Relaxed crystal structures

AgVOF4 (P21/c), relaxed in r2SCAN:
{"group": "P2_1/c", "cell": {"a": 5.439, "b": 4.912, "c": 13.811, "beta": 98.48}, "sites": [["Ag", "4e", 0.1739, -0.0317, 0.4159], ["V", "4e", 0.3412, -0.0018, 0.1419], ["O", "4e", 0.1693, 0.7036, 0.5712], ["F", "4e", 0.1163, 0.2126, 0.1878], ["F", "4e", 0.3894, 0.2217, 0.5599], ["F", "4e", 0.3507, 0.1094, 0.8717], ["F", "4e", 0.3809, 0.6748, 0.7592]]}

GdAg7V8O8F32 (P1), relaxed in r2SCAN:
{"group": "P1", "cell": {"a": 7.283, "b": 7.368, "c": 13.714, "alpha": 97.67, "beta": 95.85, "gamma": 84.14}, "sites": [["Gd", "1a", 0.6578, 0.5785, 0.4144], ["Ag", "1a", 0.0716, 0.076, 0.3986], ["Ag", "1a", 0.6881, 0.1592, 0.0892], ["Ag", "1a", 0.1704, 0.6364, 0.0896], ["Ag", "1a", 0.9421, 0.9266, 0.6075], ["Ag", "1a", 0.3789, 0.4048, 0.5876], ["Ag", "1a", 0.8254, 0.3376, 0.9076], ["Ag", "1a", 0.3139, 0.8676, 0.9185], ["V", "1a", 0.172, 0.1704, 0.1463], ["V", "1a", 0.6645, 0.6837, 0.1398], ["V", "1a", 0.5716, 0.0783, 0.358], ["V", "1a", 0.1206, 0.5827, 0.3693], ["V", "1a", 0.8287, 0.8218, 0.8578], ["V", "1a", 0.3326, 0.3343, 0.8618], ["V", "1a", 0.9085, 0.4112, 0.6402], ["V", "1a", 0.4392, 0.9072, 0.643], ["O", "1a", 0.7253, 0.4286, 0.5623], ["O", "1a", 0.2543, 0.9117, 0.5714], ["O", "1a", 0.3128, 0.5208, 0.9348], ["O", "1a", 0.8221, 0.0092, 0.9311], ["O", "1a", 0.3198, 0.5593, 0.4359], ["O", "1a", 0.7596, 0.0785, 0.4284], ["O", "1a", 0.1824, 0.9843, 0.0719], ["O", "1a", 0.6828, 0.4936, 0.0698], ["F", "1a", 0.9582, 0.1566, 0.2004], ["F", "1a", 0.4443, 0.6742, 0.1861], ["F", "1a", 0.575, 0.32, 0.3221], ["F", "1a", 0.1244, 0.7866, 0.3074], ["F", "1a", 0.0498, 0.8264, 0.8086], ["F", "1a", 0.5445, 0.3475, 0.8077], ["F", "1a", 0.8891, 0.2113, 0.702], ["F", "1a", 0.4398, 0.6868, 0.6846], ["F", "1a", 0.0734, 0.2615, 0.5662], ["F", "1a", 0.613, 0.7881, 0.5551], ["F", "1a", 0.466, 0.1755, 0.9387], ["F", "1a", 0.9394, 0.6588, 0.939], ["F", "1a", 0.9298, 0.7315, 0.4428], ["F", "1a", 0.3915, 0.1702, 0.441], ["F", "1a", 0.0404, 0.3273, 0.0666], ["F", "1a", 0.556, 0.8398, 0.0565], ["F", "1a", 0.1352, 0.2189, 0.8808], ["F", "1a", 0.6119, 0.7378, 0.8709], ["F", "1a", 0.5337, 0.1132, 0.6253], ["F", "1a", 0.0332, 0.6008, 0.6182], ["F", "1a", 0.8812, 0.7723, 0.1331], ["F", "1a", 0.3773, 0.27, 0.125], ["F", "1a", 0.9531, 0.4071, 0.3894], ["F", "1a", 0.5084, 0.8403, 0.3702], ["F", "1a", 0.8424, 0.5453, 0.7559], ["F", "1a", 0.358, 0.0186, 0.7579], ["F", "1a", 0.2115, 0.3915, 0.7465], ["F", "1a", 0.7238, 0.8986, 0.7411], ["F", "1a", 0.1558, 0.4462, 0.2475], ["F", "1a", 0.6443, 0.9805, 0.2349], ["F", "1a", 0.2938, 0.0931, 0.2585], ["F", "1a", 0.7625, 0.6124, 0.2626]]}

GdAg7NbV7O8F32 (P1), relaxed in r2SCAN:
{"group": "P1", "cell": {"a": 7.252, "b": 7.454, "c": 13.873, "alpha": 97.3, "beta": 96.39, "gamma": 83.67}, "sites": [["Gd", "1a", 0.6526, 0.5722, 0.4124], ["Ag", "1a", 0.0814, 0.0741, 0.3952], ["Ag", "1a", 0.6876, 0.159, 0.0903], ["Ag", "1a", 0.1725, 0.6358, 0.0853], ["Ag", "1a", 0.9113, 0.9395, 0.5843], ["Ag", "1a", 0.4135, 0.4002, 0.587], ["Ag", "1a", 0.8125, 0.3464, 0.9204], ["Ag", "1a", 0.3115, 0.8811, 0.9244], ["V", "1a", 0.1753, 0.1744, 0.148], ["V", "1a", 0.6669, 0.6876, 0.1423], ["V", "1a", 0.5802, 0.0725, 0.3591], ["V", "1a", 0.1194, 0.576, 0.3678], ["V", "1a", 0.8218, 0.8291, 0.8611], ["V", "1a", 0.3261, 0.3411, 0.864], ["Nb", "1a", 0.9318, 0.4185, 0.6462], ["V", "1a", 0.4332, 0.9051, 0.642], ["O", "1a", 0.7352, 0.4336, 0.558], ["O", "1a", 0.2469, 0.917, 0.5711], ["O", "1a", 0.3069, 0.5268, 0.9347], ["O", "1a", 0.8142, 0.0169, 0.9304], ["O", "1a", 0.3202, 0.5527, 0.4346], ["O", "1a", 0.771, 0.0695, 0.4302], ["O", "1a", 0.186, 0.9917, 0.0741], ["O", "1a", 0.6819, 0.5, 0.0732], ["F", "1a", 0.9591, 0.1606, 0.1992], ["F", "1a", 0.4421, 0.6847, 0.1848], ["F", "1a", 0.5815, 0.313, 0.3233], ["F", "1a", 0.1216, 0.7828, 0.3105], ["F", "1a", 0.0493, 0.82, 0.8185], ["F", "1a", 0.5391, 0.3472, 0.8083], ["F", "1a", 0.9043, 0.1979, 0.6983], ["F", "1a", 0.4349, 0.6865, 0.6825], ["F", "1a", 0.1037, 0.2774, 0.5627], ["F", "1a", 0.6038, 0.7838, 0.5538], ["F", "1a", 0.4565, 0.1813, 0.9416], ["F", "1a", 0.9229, 0.6675, 0.9451], ["F", "1a", 0.9276, 0.7165, 0.4421], ["F", "1a", 0.3992, 0.1655, 0.4407], ["F", "1a", 0.0442, 0.331, 0.0678], ["F", "1a", 0.5647, 0.8444, 0.058], ["F", "1a", 0.1216, 0.2307, 0.8772], ["F", "1a", 0.6009, 0.7498, 0.8703], ["F", "1a", 0.5393, 0.1036, 0.6247], ["F", "1a", 0.0375, 0.6322, 0.626], ["F", "1a", 0.8886, 0.7674, 0.1385], ["F", "1a", 0.382, 0.2723, 0.1287], ["F", "1a", 0.956, 0.3993, 0.3859], ["F", "1a", 0.5118, 0.8379, 0.3702], ["F", "1a", 0.8373, 0.5415, 0.764], ["F", "1a", 0.3566, 0.0169, 0.755], ["F", "1a", 0.2016, 0.4007, 0.7436], ["F", "1a", 0.7275, 0.8917, 0.7412], ["F", "1a", 0.1576, 0.4463, 0.2472], ["F", "1a", 0.6499, 0.9766, 0.2363], ["F", "1a", 0.2963, 0.0945, 0.2594], ["F", "1a", 0.7602, 0.6097, 0.2634]]}

GdAg7TiV7O8F32 (P1), relaxed in r2SCAN:
{"group": "P1", "cell": {"a": 7.28, "b": 7.385, "c": 13.718, "alpha": 97.44, "beta": 96.11, "gamma": 84.25}, "sites": [["Gd", "1a", 0.6641, 0.5777, 0.4209], ["Ag", "1a", 0.077, 0.0774, 0.4034], ["Ag", "1a", 0.6912, 0.1505, 0.0844], ["Ag", "1a", 0.1672, 0.6356, 0.087], ["Ag", "1a", 0.9554, 0.925, 0.6176], ["Ag", "1a", 0.3885, 0.4109, 0.5904], ["Ag", "1a", 0.8279, 0.3203, 0.8952], ["Ag", "1a", 0.312, 0.8709, 0.9185], ["V", "1a", 0.1713, 0.1687, 0.1459], ["V", "1a", 0.6627, 0.6729, 0.1392], ["V", "1a", 0.5729, 0.0798, 0.3573], ["V", "1a", 0.1197, 0.5868, 0.3663], ["V", "1a", 0.8256, 0.8134, 0.8582], ["V", "1a", 0.3316, 0.3343, 0.8616], ["Ti", "1a", 0.9126, 0.4126, 0.64], ["V", "1a", 0.4408, 0.9125, 0.6423], ["O", "1a", 0.7194, 0.4306, 0.555], ["O", "1a", 0.2585, 0.9142, 0.5678], ["O", "1a", 0.3122, 0.5173, 0.9363], ["O", "1a", 0.8246, -0.0013, 0.9332], ["O", "1a", 0.3189, 0.5616, 0.4319], ["O", "1a", 0.7619, 0.0763, 0.4255], ["O", "1a", 0.1824, 0.9809, 0.074], ["O", "1a", 0.6814, 0.4841, 0.0701], ["F", "1a", 0.9582, 0.1565, 0.2007], ["F", "1a", 0.4429, 0.6678, 0.1864], ["F", "1a", 0.5768, 0.3175, 0.3237], ["F", "1a", 0.1249, 0.7929, 0.307], ["F", "1a", 0.048, 0.8214, 0.8103], ["F", "1a", 0.5383, 0.3537, 0.805], ["F", "1a", 0.8894, 0.2082, 0.7048], ["F", "1a", 0.4399, 0.6941, 0.6851], ["F", "1a", 0.0832, 0.2595, 0.5643], ["F", "1a", 0.6161, 0.7977, 0.5552], ["F", "1a", 0.4732, 0.1752, 0.9361], ["F", "1a", 0.9345, 0.6481, 0.9392], ["F", "1a", 0.933, 0.7341, 0.4404], ["F", "1a", 0.4028, 0.1698, 0.4413], ["F", "1a", 0.0405, 0.3218, 0.0649], ["F", "1a", 0.5527, 0.8327, 0.0581], ["F", "1a", 0.1408, 0.2113, 0.8832], ["F", "1a", 0.6057, 0.7368, 0.8725], ["F", "1a", 0.5352, 0.1187, 0.6264], ["F", "1a", 0.0393, 0.6072, 0.6154], ["F", "1a", 0.8767, 0.7679, 0.1333], ["F", "1a", 0.3786, 0.2648, 0.1249], ["F", "1a", 0.9589, 0.4087, 0.3878], ["F", "1a", 0.5113, 0.8469, 0.3692], ["F", "1a", 0.8351, 0.5534, 0.7564], ["F", "1a", 0.3528, 0.0244, 0.7553], ["F", "1a", 0.2016, 0.3954, 0.7492], ["F", "1a", 0.7199, 0.9021, 0.7444], ["F", "1a", 0.1532, 0.4529, 0.2448], ["F", "1a", 0.6424, 0.9891, 0.2365], ["F", "1a", 0.2925, 0.0986, 0.2611], ["F", "1a", 0.7611, 0.6101, 0.2629]]}

Ag7CmTiV7O8F32 (P1), relaxed in r2SCAN:
{"group": "P1", "cell": {"a": 7.296, "b": 7.399, "c": 13.732, "alpha": 97.44, "beta": 96.19, "gamma": 84.12}, "sites": [["Cm", "1a", 0.6628, 0.5755, 0.4206], ["Ag", "1a", 0.0797, 0.0749, 0.4042], ["Ag", "1a", 0.6897, 0.1474, 0.084], ["Ag", "1a", 0.1683, 0.6383, 0.0897], ["Ag", "1a", 0.9587, 0.9233, 0.6196], ["Ag", "1a", 0.3859, 0.4125, 0.5908], ["Ag", "1a", 0.8283, 0.3229, 0.8971], ["Ag", "1a", 0.3116, 0.8698, 0.9176], ["V", "1a", 0.17, 0.1687, 0.1453], ["V", "1a", 0.6638, 0.6709, 0.1381], ["V", "1a", 0.5717, 0.0803, 0.3551], ["V", "1a", 0.1204, 0.5868, 0.3648], ["V", "1a", 0.826, 0.8142, 0.8588], ["V", "1a", 0.3316, 0.3342, 0.8624], ["Ti", "1a", 0.9134, 0.4112, 0.6415], ["V", "1a", 0.4412, 0.9141, 0.6429], ["O", "1a", 0.7191, 0.4289, 0.5575], ["O", "1a", 0.2597, 0.9152, 0.568], ["O", "1a", 0.312, 0.5165, 0.9372], ["O", "1a", 0.8242, 0.9992, 0.9336], ["O", "1a", 0.3188, 0.5621, 0.4312], ["O", "1a", 0.7616, 0.0779, 0.4222], ["O", "1a", 0.1799, 0.9807, 0.0739], ["O", "1a", 0.6837, 0.4827, 0.0688], ["F", "1a", 0.9565, 0.1585, 0.1996], ["F", "1a", 0.4479, 0.6606, 0.188], ["F", "1a", 0.5745, 0.3138, 0.3176], ["F", "1a", 0.1252, 0.7921, 0.3046], ["F", "1a", 0.0471, 0.8234, 0.81], ["F", "1a", 0.5386, 0.3534, 0.8066], ["F", "1a", 0.891, 0.2068, 0.706], ["F", "1a", 0.4408, 0.6952, 0.685], ["F", "1a", 0.0824, 0.2583, 0.5648], ["F", "1a", 0.6178, 0.8019, 0.5568], ["F", "1a", 0.4717, 0.1738, 0.9365], ["F", "1a", 0.9376, 0.65, 0.9394], ["F", "1a", 0.9371, 0.7353, 0.4397], ["F", "1a", 0.4056, 0.1751, 0.4402], ["F", "1a", 0.0416, 0.3225, 0.0642], ["F", "1a", 0.5462, 0.8287, 0.058], ["F", "1a", 0.1403, 0.2121, 0.883], ["F", "1a", 0.6075, 0.7366, 0.8734], ["F", "1a", 0.533, 0.1214, 0.6277], ["F", "1a", 0.0383, 0.6056, 0.6153], ["F", "1a", 0.8734, 0.7707, 0.1296], ["F", "1a", 0.3784, 0.2613, 0.1243], ["F", "1a", 0.9631, 0.4073, 0.3873], ["F", "1a", 0.507, 0.8516, 0.3693], ["F", "1a", 0.8371, 0.5529, 0.7576], ["F", "1a", 0.3523, 0.024, 0.7558], ["F", "1a", 0.2029, 0.3957, 0.7496], ["F", "1a", 0.7192, 0.9023, 0.745], ["F", "1a", 0.1546, 0.4523, 0.2435], ["F", "1a", 0.6396, 0.9849, 0.2348], ["F", "1a", 0.2901, 0.0982, 0.2607], ["F", "1a", 0.7691, 0.6107, 0.2608]]}

Ag7CmTiV7O8F32 (P1), relaxed in r2SCAN:
{"group": "P1", "cell": {"a": 7.299, "b": 7.435, "c": 13.92, "alpha": 79.19, "beta": 80.02, "gamma": 84.34}, "sites": [["Cm", "1a", 0.4475, 0.375, 0.4182], ["Ag", "1a", 0.8731, 0.8803, 0.4037], ["Ag", "1a", 0.6348, 0.0995, 0.0814], ["Ag", "1a", 0.0966, 0.6339, 0.1136], ["Ag", "1a", 0.6521, 0.6066, 0.62], ["Ag", "1a", 0.0946, 0.1136, 0.5931], ["Ag", "1a", 0.3949, 0.8482, 0.8828], ["Ag", "1a", 0.8646, 0.4072, 0.917], ["V", "1a", 0.0844, 0.1181, 0.1479], ["V", "1a", 0.5761, 0.5977, 0.1378], ["V", "1a", 0.3863, 0.9128, 0.3538], ["V", "1a", 0.9312, 0.4131, 0.3663], ["V", "1a", 0.4054, 0.3696, 0.8583], ["V", "1a", 0.911, 0.9006, 0.8639], ["Ti", "1a", 0.5967, 0.0871, 0.6391], ["V", "1a", 0.123, 0.5877, 0.6448], ["O", "1a", 0.443, 0.1523, 0.5546], ["O", "1a", 0.9745, 0.6317, 0.5711], ["O", "1a", 0.8536, 0.0495, 0.934], ["O", "1a", 0.3721, 0.5169, 0.9297], ["O", "1a", 0.0988, 0.3535, 0.4324], ["O", "1a", 0.5494, 0.8709, 0.4176], ["O", "1a", 0.1176, 0.9641, 0.081], ["O", "1a", 0.64, 0.4409, 0.0736], ["F", "1a", 0.8405, 0.0876, 0.1997], ["F", "1a", 0.3484, 0.5389, 0.2025], ["F", "1a", 0.4103, 0.164, 0.3174], ["F", "1a", 0.9651, 0.651, 0.3018], ["F", "1a", 0.6514, 0.4035, 0.8089], ["F", "1a", 0.1394, 0.9543, 0.8007], ["F", "1a", 0.5422, 0.8467, 0.7035], ["F", "1a", 0.0994, 0.3471, 0.6862], ["F", "1a", 0.8019, 0.9755, 0.5631], ["F", "1a", 0.3368, 0.5227, 0.5557], ["F", "1a", 0.0282, 0.7146, 0.9411], ["F", "1a", 0.476, 0.1619, 0.9391], ["F", "1a", 0.7124, 0.522, 0.441], ["F", "1a", 0.1868, 0.9598, 0.4429], ["F", "1a", 0.0124, 0.3201, 0.0639], ["F", "1a", 0.4605, 0.7731, 0.058], ["F", "1a", 0.7163, 0.7567, 0.8922], ["F", "1a", 0.1777, 0.2877, 0.8751], ["F", "1a", 0.2236, 0.8023, 0.6284], ["F", "1a", 0.7362, 0.2925, 0.6146], ["F", "1a", 0.7733, 0.7344, 0.1136], ["F", "1a", 0.3112, 0.2042, 0.1287], ["F", "1a", 0.7621, 0.2232, 0.3883], ["F", "1a", 0.3122, 0.6783, 0.3696], ["F", "1a", 0.4628, 0.1624, 0.7555], ["F", "1a", 0.9853, 0.6355, 0.7598], ["F", "1a", 0.827, 0.0069, 0.7503], ["F", "1a", 0.3548, 0.5175, 0.7424], ["F", "1a", 0.0263, 0.3441, 0.2446], ["F", "1a", 0.5011, 0.8813, 0.2317], ["F", "1a", 0.1408, 0.9828, 0.2667], ["F", "1a", 0.6465, 0.5006, 0.2604]]}

NaGdAg6V8O8F32 (P1), relaxed in r2SCAN:
{"group": "P1", "cell": {"a": 7.275, "b": 7.375, "c": 13.793, "alpha": 98.3, "beta": 95.99, "gamma": 83.77}, "sites": [["Gd", "1a", 0.6553, 0.5794, 0.4125], ["Ag", "1a", 0.0751, 0.0827, 0.3956], ["Ag", "1a", 0.6864, 0.1586, 0.0882], ["Ag", "1a", 0.1723, 0.6348, 0.0866], ["Na", "1a", 0.9128, 0.9078, 0.6065], ["Ag", "1a", 0.3868, 0.4046, 0.5857], ["Ag", "1a", 0.8212, 0.3401, 0.9138], ["Ag", "1a", 0.3144, 0.866, 0.9198], ["V", "1a", 0.1733, 0.1727, 0.1465], ["V", "1a", 0.6659, 0.6864, 0.1401], ["V", "1a", 0.575, 0.078, 0.357], ["V", "1a", 0.1177, 0.5851, 0.3697], ["V", "1a", 0.8266, 0.8184, 0.857], ["V", "1a", 0.3291, 0.331, 0.8597], ["V", "1a", 0.9124, 0.4088, 0.6374], ["V", "1a", 0.4338, 0.9085, 0.6423], ["O", "1a", 0.7281, 0.4297, 0.5608], ["O", "1a", 0.2478, 0.9187, 0.5731], ["O", "1a", 0.3085, 0.5201, 0.9316], ["O", "1a", 0.8161, 0.0079, 0.9292], ["O", "1a", 0.318, 0.5615, 0.4353], ["O", "1a", 0.7647, 0.0774, 0.4263], ["O", "1a", 0.1852, 0.9857, 0.0718], ["O", "1a", 0.6836, 0.4936, 0.071], ["F", "1a", 0.9571, 0.1603, 0.1979], ["F", "1a", 0.4427, 0.681, 0.1838], ["F", "1a", 0.5759, 0.32, 0.321], ["F", "1a", 0.1194, 0.7892, 0.3094], ["F", "1a", 0.051, 0.8184, 0.8117], ["F", "1a", 0.5467, 0.3385, 0.8103], ["F", "1a", 0.9004, 0.1977, 0.6866], ["F", "1a", 0.4356, 0.6872, 0.6814], ["F", "1a", 0.0814, 0.2782, 0.559], ["F", "1a", 0.6088, 0.7893, 0.5542], ["F", "1a", 0.4551, 0.1741, 0.9396], ["F", "1a", 0.9334, 0.6578, 0.9394], ["F", "1a", 0.9281, 0.7313, 0.4466], ["F", "1a", 0.3955, 0.1723, 0.441], ["F", "1a", 0.0442, 0.3286, 0.0657], ["F", "1a", 0.5617, 0.8387, 0.0543], ["F", "1a", 0.1263, 0.2221, 0.8754], ["F", "1a", 0.609, 0.7343, 0.8668], ["F", "1a", 0.5331, 0.1121, 0.6271], ["F", "1a", 0.0252, 0.6096, 0.6241], ["F", "1a", 0.8852, 0.7696, 0.134], ["F", "1a", 0.3793, 0.2718, 0.1269], ["F", "1a", 0.95, 0.4089, 0.386], ["F", "1a", 0.5083, 0.8409, 0.3691], ["F", "1a", 0.8441, 0.5285, 0.7557], ["F", "1a", 0.3599, 0.0171, 0.759], ["F", "1a", 0.2168, 0.3864, 0.7429], ["F", "1a", 0.7285, 0.8895, 0.739], ["F", "1a", 0.1547, 0.449, 0.2476], ["F", "1a", 0.6444, 0.9778, 0.2325], ["F", "1a", 0.2927, 0.0955, 0.2583], ["F", "1a", 0.7606, 0.6156, 0.2626]]}

Ag7MnTiV7O8F32 (P1), relaxed in r2SCAN:
{"group": "P1", "cell": {"a": 7.254, "b": 7.285, "c": 14.016, "alpha": 96.76, "beta": 98.28, "gamma": 83.92}, "sites": [["Mn", "1a", 0.5854, 0.5955, 0.4306], ["Ag", "1a", 0.112, 0.0459, 0.4236], ["Ag", "1a", 0.6995, 0.1369, 0.0811], ["Ag", "1a", 0.1895, 0.6527, 0.0845], ["Ag", "1a", 0.8959, 0.9185, 0.5862], ["Ag", "1a", 0.3594, 0.4187, 0.578], ["Ag", "1a", 0.8278, 0.347, 0.9154], ["Ag", "1a", 0.3158, 0.8584, 0.9225], ["V", "1a", 0.1966, 0.1781, 0.1466], ["V", "1a", 0.6888, 0.6553, 0.1363], ["V", "1a", 0.5939, 0.0808, 0.3646], ["Ti", "1a", 0.0906, 0.5589, 0.3595], ["V", "1a", 0.8249, 0.8266, 0.8556], ["V", "1a", 0.3265, 0.3283, 0.858], ["V", "1a", 0.8942, 0.4186, 0.64], ["V", "1a", 0.4161, 0.9151, 0.6466], ["O", "1a", 0.706, 0.4436, 0.5649], ["O", "1a", 0.2206, 0.9253, 0.5777], ["O", "1a", 0.3116, 0.5183, 0.9265], ["O", "1a", 0.8191, 0.0154, 0.9258], ["O", "1a", 0.3026, 0.5664, 0.4359], ["O", "1a", 0.7791, 0.0578, 0.4399], ["O", "1a", 0.2055, 0.9895, 0.0755], ["O", "1a", 0.6953, 0.4752, 0.06], ["F", "1a", 0.9731, 0.1696, 0.1856], ["F", "1a", 0.4722, 0.6587, 0.1837], ["F", "1a", 0.5961, 0.3287, 0.3482], ["F", "1a", 0.0698, 0.7939, 0.3175], ["F", "1a", 0.0446, 0.8266, 0.8101], ["F", "1a", 0.5447, 0.3327, 0.8129], ["F", "1a", 0.8799, 0.2039, 0.6876], ["F", "1a", 0.4261, 0.6885, 0.6848], ["F", "1a", 0.0551, 0.2896, 0.564], ["F", "1a", 0.5745, 0.8077, 0.5552], ["F", "1a", 0.4495, 0.1673, 0.9413], ["F", "1a", 0.9435, 0.6625, 0.9379], ["F", "1a", 0.876, 0.6503, 0.4348], ["F", "1a", 0.4194, 0.1556, 0.4444], ["F", "1a", 0.0804, 0.3393, 0.0607], ["F", "1a", 0.5673, 0.8333, 0.0619], ["F", "1a", 0.1199, 0.2214, 0.8711], ["F", "1a", 0.6119, 0.7356, 0.8697], ["F", "1a", 0.5027, 0.1298, 0.6325], ["F", "1a", 0.0101, 0.6188, 0.6278], ["F", "1a", 0.8929, 0.768, 0.1288], ["F", "1a", 0.4116, 0.2703, 0.1343], ["F", "1a", 1.0137, 0.3308, 0.372], ["F", "1a", 0.5207, 0.8435, 0.363], ["F", "1a", 0.8348, 0.5328, 0.7549], ["F", "1a", 0.3503, 0.0153, 0.7621], ["F", "1a", 0.2094, 0.3879, 0.7414], ["F", "1a", 0.7129, 0.8968, 0.7384], ["F", "1a", 0.1752, 0.4598, 0.2416], ["F", "1a", 0.6715, 1.0098, 0.2498], ["F", "1a", 0.3102, 0.1005, 0.2614], ["F", "1a", 0.8023, 0.5703, 0.247]]}

EuAg7TiV7O8F32 (P1), relaxed in r2SCAN:
{"group": "P1", "cell": {"a": 7.283, "b": 7.405, "c": 13.805, "alpha": 97.16, "beta": 96.08, "gamma": 83.66}, "sites": [["Eu", "1a", 0.636, 0.5732, 0.4121], ["Ag", "1a", 0.0752, 0.0809, 0.3998], ["Ag", "1a", 0.6852, 0.151, 0.0864], ["Ag", "1a", 0.1777, 0.6432, 0.0842], ["Ag", "1a", 0.9196, 0.9279, 0.5973], ["Ag", "1a", 0.3741, 0.4151, 0.5829], ["Ag", "1a", 0.8211, 0.349, 0.9153], ["Ag", "1a", 0.315, 0.8646, 0.9176], ["V", "1a", 0.1725, 0.173, 0.1431], ["V", "1a", 0.6691, 0.6783, 0.1401], ["V", "1a", 0.5722, 0.0777, 0.3549], ["Ti", "1a", 0.1054, 0.5827, 0.3646], ["V", "1a", 0.8276, 0.8278, 0.8577], ["V", "1a", 0.3304, 0.3315, 0.8593], ["V", "1a", 0.9094, 0.4114, 0.644], ["V", "1a", 0.4278, 0.9127, 0.6427], ["O", "1a", 0.723, 0.4288, 0.5708], ["O", "1a", 0.2398, 0.9215, 0.5734], ["O", "1a", 0.3124, 0.5183, 0.93], ["O", "1a", 0.8177, 0.0147, 0.9289], ["O", "1a", 0.3097, 0.5587, 0.437], ["O", "1a", 0.7586, 0.0786, 0.4267], ["O", "1a", 0.1817, 0.9901, 0.0683], ["O", "1a", 0.6857, 0.4903, 0.0702], ["F", "1a", 0.9559, 0.162, 0.1943], ["F", "1a", 0.4481, 0.6691, 0.1868], ["F", "1a", 0.5726, 0.3066, 0.312], ["F", "1a", 0.1156, 0.7948, 0.3094], ["F", "1a", 0.0487, 0.8274, 0.8095], ["F", "1a", 0.5472, 0.3392, 0.8095], ["F", "1a", 0.8944, 0.2065, 0.699], ["F", "1a", 0.4291, 0.6942, 0.686], ["F", "1a", 0.0692, 0.273, 0.5659], ["F", "1a", 0.5985, 0.7959, 0.557], ["F", "1a", 0.4556, 0.172, 0.939], ["F", "1a", 0.9403, 0.6656, 0.9395], ["F", "1a", 0.9209, 0.7273, 0.4442], ["F", "1a", 0.3951, 0.1751, 0.4365], ["F", "1a", 0.0473, 0.3357, 0.0641], ["F", "1a", 0.555, 0.8363, 0.0576], ["F", "1a", 0.1264, 0.2269, 0.8764], ["F", "1a", 0.6139, 0.7391, 0.8708], ["F", "1a", 0.5211, 0.1193, 0.6257], ["F", "1a", 0.0213, 0.605, 0.6228], ["F", "1a", 0.8837, 0.7683, 0.1301], ["F", "1a", 0.3801, 0.2692, 0.1244], ["F", "1a", 0.9523, 0.3995, 0.3892], ["F", "1a", 0.4989, 0.8514, 0.3682], ["F", "1a", 0.8457, 0.5358, 0.7591], ["F", "1a", 0.3553, 0.022, 0.7591], ["F", "1a", 0.2153, 0.3902, 0.7426], ["F", "1a", 0.7232, 0.8967, 0.7402], ["F", "1a", 0.1558, 0.444, 0.2461], ["F", "1a", 0.6486, 0.974, 0.2355], ["F", "1a", 0.2906, 0.0907, 0.2545], ["F", "1a", 0.7708, 0.6103, 0.261]]}

Ag7CmNbV7O8F32 (P1), relaxed in r2SCAN:
{"group": "P1", "cell": {"a": 7.329, "b": 7.439, "c": 13.803, "alpha": 97.56, "beta": 96.09, "gamma": 83.9}, "sites": [["Cm", "1a", 0.6722, 0.5778, 0.4217], ["Ag", "1a", 0.064, 0.0634, 0.4072], ["Ag", "1a", 0.6915, 0.1321, 0.0768], ["Ag", "1a", 0.1715, 0.6608, 0.0893], ["Ag", "1a", 0.9586, 0.9281, 0.6187], ["Ag", "1a", 0.3646, 0.4143, 0.5935], ["Ag", "1a", 0.8266, 0.34, 0.9017], ["Ag", "1a", 0.3118, 0.8658, 0.918], ["V", "1a", 0.17, 0.1802, 0.143], ["V", "1a", 0.6675, 0.658, 0.1353], ["Nb", "1a", 0.5539, 0.0809, 0.3525], ["V", "1a", 0.1282, 0.5808, 0.3686], ["V", "1a", 0.8271, 0.8211, 0.8555], ["V", "1a", 0.3283, 0.3342, 0.8632], ["V", "1a", 0.9025, 0.4114, 0.643], ["V", "1a", 0.442, 0.9135, 0.643], ["O", "1a", 0.7174, 0.4293, 0.565], ["O", "1a", 0.2586, 0.9142, 0.5705], ["O", "1a", 0.3086, 0.5172, 0.9366], ["O", "1a", 0.8208, 0.0087, 0.9272], ["O", "1a", 0.3249, 0.5581, 0.4363], ["O", "1a", 0.7557, 0.0827, 0.4289], ["O", "1a", 0.1772, 0.9951, 0.0698], ["O", "1a", 0.6925, 0.4686, 0.0671], ["F", "1a", 0.9551, 0.1684, 0.1939], ["F", "1a", 0.4484, 0.653, 0.1838], ["F", "1a", 0.5653, 0.3285, 0.318], ["F", "1a", 0.1307, 0.7827, 0.3059], ["F", "1a", 0.0484, 0.8271, 0.8077], ["F", "1a", 0.5382, 0.3481, 0.8099], ["F", "1a", 0.8854, 0.2134, 0.7073], ["F", "1a", 0.4474, 0.6924, 0.6817], ["F", "1a", 0.0697, 0.2595, 0.5706], ["F", "1a", 0.617, 0.8033, 0.5541], ["F", "1a", 0.4594, 0.1721, 0.9383], ["F", "1a", 0.9378, 0.6639, 0.9386], ["F", "1a", 0.9415, 0.7339, 0.4413], ["F", "1a", 0.3749, 0.175, 0.4433], ["F", "1a", 0.059, 0.3403, 0.0639], ["F", "1a", 0.5497, 0.8152, 0.0539], ["F", "1a", 0.133, 0.217, 0.8797], ["F", "1a", 0.6094, 0.7437, 0.8688], ["F", "1a", 0.5276, 0.1217, 0.6263], ["F", "1a", 0.0267, 0.6012, 0.6172], ["F", "1a", 0.8756, 0.7634, 0.1292], ["F", "1a", 0.3897, 0.2554, 0.1306], ["F", "1a", 0.9636, 0.4063, 0.3908], ["F", "1a", 0.4991, 0.8347, 0.3672], ["F", "1a", 0.841, 0.5494, 0.7595], ["F", "1a", 0.3568, 0.0183, 0.7566], ["F", "1a", 0.2069, 0.3951, 0.7493], ["F", "1a", 0.7235, 0.8996, 0.7391], ["F", "1a", 0.1634, 0.4414, 0.2484], ["F", "1a", 0.6409, 0.9799, 0.2284], ["F", "1a", 0.2847, 0.0903, 0.2588], ["F", "1a", 0.7659, 0.6088, 0.2623]]}
